Relaxed surfaces of TiCuGe (Pnma)

Miller indices refer to the conventional cell with roughly a = 6.3 Å, b = 3.8 Å, c = 7.2 Å. A slab's termination, or an adsorbate's site, needn't be the most stable one. Unless it was free, the lattice is the bulk crystal's, which may come from another functional.

A (210) slab with H added as an adsorbate (Cu16Ge16HTi16), relaxed in RPBE with the first 24 atoms held:
49
Lattice="7.3961 0 0 0 9.9934 0 0 0 23.3957" pbc="T T F"
Ge 4.617 0.288 6.041
Ge 6.477 5.285 6.041
Ti 5.939 2.686 6.473
Ti 5.155 7.683 6.473
Cu 4.111 4.782 6.669
Cu 6.983 9.778 6.669
Cu 3.289 2.236 6.851
Cu 0.409 7.233 6.851
Ge 0.931 1.754 7.149
Ge 2.767 6.751 7.149
Ti 1.286 4.422 7.301
Ti 2.412 9.419 7.301
Ge 4.597 3.288 8.638
Ge 6.497 8.285 8.638
Ti 5.037 0.636 8.765
Ti 6.057 5.633 8.765
Cu 6.987 2.772 9.071
Cu 4.107 7.769 9.071
Cu 0.469 0.219 9.295
Cu 3.23 5.216 9.295
Ti 2.349 2.302 9.663
Ti 1.349 7.298 9.663
Ge 0.911 4.663 9.886
Ge 2.787 9.66 9.886
Ge 6.481 1.277 11.008
Ge 4.608 6.277 10.999
Ti 5.046 3.639 11.236
Ti 6.057 8.629 11.257
Cu 4.167 0.717 11.61
Cu 6.922 5.725 11.621
Cu 0.403 3.174 11.822
Cu 3.293 8.166 11.825
Ti 1.326 0.295 12.149
Ti 2.357 5.319 12.157
Ge 0.921 7.642 12.23
Ge 2.791 2.651 12.251
Ti 6.113 1.51 13.592
Ti 4.907 6.482 13.571
Ge 6.455 4.187 13.748
Ge 4.625 9.165 13.754
Cu 4.111 3.673 14.039
Cu 6.993 8.727 14.081
Cu 3.292 1.149 14.219
Cu 0.432 6.119 14.271
Ti 1.457 3.265 14.414
Ti 2.226 8.195 14.417
Ge 0.934 0.704 14.839
Ge 2.803 5.601 14.889
H 0.364 7.602 15.15
